Relaxed structures: Ca3Ba on amorphous HfO2

The learned potential PET-MAD made the oxide and the electrode by melting and quenching. DFT then relaxed the atoms toward forces of 0.1 eV/Å.

A periodic stack of oxide and electrode (Ba6Ca19Hf42O84), relaxed in r2SCAN:
151
Lattice="10.5 0 0 0 10.5 0 0 0 25.935" pbc="T T T"
Hf 6.331 0.614 0.011
Hf 1.092 0.667 0.292
O 5.367 3.805 0.257
O 3.174 7.605 0.4
O 9.442 0.582 0.484
O 9.315 7.528 0.496
O 7.522 9.563 0.535
O 6.848 5.765 0.589
Hf 4.683 5.895 0.594
Hf 3.556 3.097 1.038
Hf 1.059 7.496 0.974
Hf 7.704 3.887 1.132
Hf 7.403 7.64 1.121
O 4.983 0.6 1.429
O 1.636 3.415 1.62
O 2.374 10.238 1.629
Hf 4.102 9.155 1.675
O 7.098 1.934 1.819
O 9.391 3.161 1.991
O 5.431 7.412 1.997
O 3.913 4.995 2.283
O 0.569 1.151 2.442
O 0.891 5.938 2.382
Hf 8.949 1.088 2.491
O 0.105 8.41 2.679
O 4.081 2.393 2.827
O 2.651 8.097 2.874
O 7.242 4.715 3.037
O 7.99 7.394 3.097
O 7.48 10.367 3.201
Hf 5.673 1.046 3.363
Hf 0.49 3.289 3.387
Hf 1.265 9.894 3.4
O 4.662 9.764 3.519
Hf 2.596 6.237 3.638
Hf 9.954 6.822 3.908
Hf 6.286 6.404 3.99
O 9.11 2.229 4.249
Hf 4.119 3.7 4.318
O 2.124 4.298 4.253
O 9.892 10.309 4.313
O 9.795 4.779 4.394
O 6.105 2.844 4.524
O 4.395 5.835 4.663
Hf 7.918 3.85 4.873
Hf 7.93 9.308 4.899
O 1.215 6.891 4.986
O 6.201 8.119 5.15
O 2.415 10.048 5.071
O 0.98 2.221 5.153
O 6.287 0.192 5.405
O 9.159 7.739 5.479
Hf 4.504 9.491 5.544
O 7.014 5.478 5.602
Hf 9.684 1.223 6.069
Hf 2.527 1.423 6.266
O 3.852 3.156 6.302
Hf 5.65 1.847 6.397
O 7.76 2.49 6.488
O 3.665 8.079 6.591
O 8.546 10.169 6.596
Ca 1.497 8.568 6.657
Ba 1.07 4.644 6.829
O 0.804 0.333 7.023
O 4.231 0.452 7.096
Ba 4.908 6.078 7.356
Ba 8.618 8.008 8.151
Ca 7.91 3.036 8.7
Ca 0.64 1.054 9.166
Ba 4.598 0.448 9.789
Ca 1.812 7.981 10.932
Ca 5.974 6.429 11.369
Ca 9.774 5.111 11.691
Ca 8.371 9.375 12.043
Ca 7.002 2.637 12.967
Ca 0.966 0.954 13.061
Ba 3.134 4.596 13.724
Ca 4.492 9.468 13.979
Ca 0.609 7.82 14.587
Ca 7.257 6.554 14.997
Ca 9.895 3.611 15.389
Ca 8.36 10.427 15.732
Ca 1.726 0.284 16.969
Ba 5.428 3.268 17.241
Ca 3.7 7.552 17.771
Ca 10.21 6.435 17.967
O 4.168 5.336 18.482
O 1.822 6.953 19.104
O 1.101 0.467 19.213
Ca 9.829 2.083 19.191
Ca 7.338 8.45 19.197
O 4.231 2.135 19.41
Hf 2.439 5.046 19.523
O 9.537 7.829 19.605
O 5.138 7.725 19.845
Hf 0.976 8.836 19.804
O 1.604 3.148 20.005
O 6.44 3.831 20.053
Hf 5.389 5.633 20.127
Hf 2.577 1.343 20.349
O 9.643 3.982 20.443
O 6.255 10.28 20.543
O 8.033 1.575 20.59
Hf 5.881 1.855 20.603
Hf 4.51 9.313 20.952
O 7.413 6.03 21.147
O 2.387 9.686 21.264
O 0.785 7.741 21.493
O 10.073 10.006 21.469
Hf 8.027 4.064 21.599
O 2.081 5.199 21.553
O 4.271 0.961 21.742
Hf 9.301 7.194 21.665
O 7.684 8.498 21.769
Hf 8.208 10.45 21.828
Hf 0.662 3.746 21.923
O 4.844 5.811 22.067
O 1.836 1.958 22.248
O 6.561 2.674 22.375
O 9.714 5.374 22.59
O 9.409 2.781 22.77
O 5.066 8.577 22.752
Hf 1.1 9.154 22.941
Hf 6.537 6.933 22.953
Hf 3.095 5.456 23.327
O 4.048 3.544 23.506
O 2.38 7.432 23.528
Hf 3.353 1.556 23.591
O 7.227 4.958 23.627
O 9.883 8.068 23.611
O 1.421 4.261 23.797
O 8.03 0.153 23.879
O 2.758 10.074 23.963
O 0.069 0.203 24.131
Hf 5.952 3.409 24.138
O 5.25 1.394 24.427
Hf 3.91 8.421 24.41
Hf 9.256 1.858 24.467
Hf 9.018 6.2 24.473
O 4.803 6.463 24.515
O 7.49 7.63 24.728
Hf 9.179 9.281 25.156
O 7.463 2.452 25.311
O 0.378 2.42 25.393
O 0.613 6.267 25.4
O 2.81 1.768 25.613
O 9.208 4.479 25.678
O 5.091 9.323 25.742
Hf 0.9 4.331 25.787
O 2.996 4.824 25.752
O 0.698 9.17 25.855

A periodic stack of oxide and electrode (Ba6Ca19Hf42O84), relaxed in r2SCAN:
151
Lattice="10.5 0 0 0 10.5 0 0 0 25.9485" pbc="T T T"
Hf 5.725 1.365 0.041
Hf 8.405 9.328 0.043
Hf 3.393 8.98 0.058
Hf 5.622 6.666 0.352
O 9.841 7.836 0.385
O 2.086 0.084 0.67
O 1.752 5.19 0.906
O 7.232 5.436 0.992
O 7.353 0.618 1.059
O 6.91 8.354 1.086
O 1.768 7.985 1.233
O 4.634 10.462 1.225
O 4.38 5.204 1.335
O 5.482 2.641 1.525
O 0.088 2.016 1.593
O 9.632 4.519 1.564
O 4.451 7.893 1.675
O 9.48 9.898 1.772
O 2.767 2.549 2.178
Hf 2.925 6.561 2.203
Hf 1.041 3.801 2.292
Hf 10.438 8.239 2.438
Hf 8.717 1.139 2.491
Hf 2.802 0.528 2.591
Hf 5.9 9.304 2.638
Hf 4.558 3.672 2.906
Hf 8.066 5.023 2.879
O 0.885 6.449 3.058
O 8.75 6.94 3.175
O 1.379 9.641 3.167
O 8.304 2.979 3.286
O 2.826 4.776 3.35
O 6.064 4.964 3.577
O 7.372 10.405 3.63
O 4.207 10.038 3.667
O 5.768 7.982 4.154
O 9.705 1.067 4.344
O 0.645 3.9 4.255
O 3.084 7.224 4.27
O 2.089 1.244 4.433
O 9.773 8.916 4.447
O 4.481 2.66 4.693
O 8.747 4.938 4.9
Hf 1.618 5.89 4.886
Hf 0.847 10.254 5.067
Hf 9.384 3.036 5.198
Hf 8.849 7.071 5.224
Hf 5.866 6.069 5.317
Hf 4.1 8.788 5.327
Hf 8.314 10.313 5.484
Hf 2.44 2.792 5.74
O 7.636 1.771 5.954
O 0.199 6.713 6.015
O 2.272 9.273 6.072
O 2.606 4.748 6.207
O 5.404 10.345 6.206
Hf 5.558 1.801 6.26
O 0.541 2.479 6.385
O 8 8.567 6.365
O 4.775 7.309 6.589
O 5.852 4.625 6.699
O 10.042 10.374 6.693
O 3.624 2.079 7.146
Ca 3.984 5.389 7.867
Ca 10.205 1.59 8.219
Ba 0.49 8.261 8.174
Ca 7.388 4.418 8.291
Ba 6.329 8.689 8.3
Ca 3.688 1.553 9.326
Ca 7.461 1.506 10.893
Ca 0.583 4.463 10.855
Ca 3.644 8.028 11.206
Ca 4.777 4.451 11.71
Ca 7.981 7.079 11.723
Ca 0.792 0.501 11.857
Ba 4.56 0.639 13.801
Ca 0.964 7.341 13.831
Ca 8.189 3.84 14.199
Ca 1.675 3.613 14.485
Ba 8.414 10.254 14.55
Ca 5.392 6.882 14.701
Ca 1.594 0.031 16.299
Ca 4.617 3.13 17.399
Ba 8.874 6.687 17.386
Ba 2.853 6.619 17.678
Ca 5.394 9.906 17.701
Ca 7.885 2.193 18.149
Ca 0.807 2.913 18.055
O 1.344 0.575 18.531
O 0.521 7.281 18.999
O 4.913 1.422 19.182
O 4.022 4.511 19.172
Hf 1.014 9.211 19.447
O 9.626 2.731 19.562
O 6.308 9.081 19.59
O 3.247 9.276 19.589
O 9.084 5.453 19.71
Hf 2.993 0.978 19.811
O 2.188 2.803 19.838
O 6.838 3.499 19.831
O 9.626 9.849 19.812
O 7.711 1.031 20.125
Hf 5.557 5.308 20.094
Hf 4.771 8.29 20.629
Hf 10.025 1.156 20.794
Hf 10.407 6.595 20.787
Hf 8.527 3.98 20.921
Hf 7.763 9.601 20.882
Hf 5.91 1.865 20.968
Hf 2.97 4.225 21.038
O 1.374 0.234 21.097
O 1.274 5.243 21.41
O 8.879 7.845 21.423
O 1.101 8.182 21.411
O 3.874 1.278 21.68
O 4.867 3.671 21.814
O 6.856 5.351 21.797
O 6.239 0.107 21.96
O 6.345 8.072 22.063
O 9.862 2.768 22.159
O 9.004 0.267 22.306
O 9.422 5.398 22.328
O 7.269 2.717 22.436
O 3.904 8.966 22.444
O 2.197 3.261 22.704
Hf 2.017 9.35 22.72
Hf 7.833 6.861 22.843
Hf 0.489 4.326 23.299
Hf 3.256 1.791 23.582
Hf 6.113 4.115 23.555
Hf 5.795 9.431 23.616
O 1.663 0.574 23.834
Hf 8.56 1.629 23.79
O 2.029 5.429 24.208
O 7.498 5.466 24.297
O 7.675 8.353 24.251
O 6.988 0.362 24.538
O 1.911 8.399 24.507
O 4.338 0.207 24.598
O 4.721 2.868 24.586
O 9.965 2.972 24.704
O 4.994 5.428 24.711
O 10.114 5.575 24.799
O 5.019 8.194 25.035
O 9.598 0.363 25.104
O 7.335 2.974 25.053
O 2.202 2.766 25.293
Hf 3.316 4.574 25.502
Hf 1.1 6.817 25.541
Hf 0.804 1.329 25.714
Hf 8.651 4.511 25.707
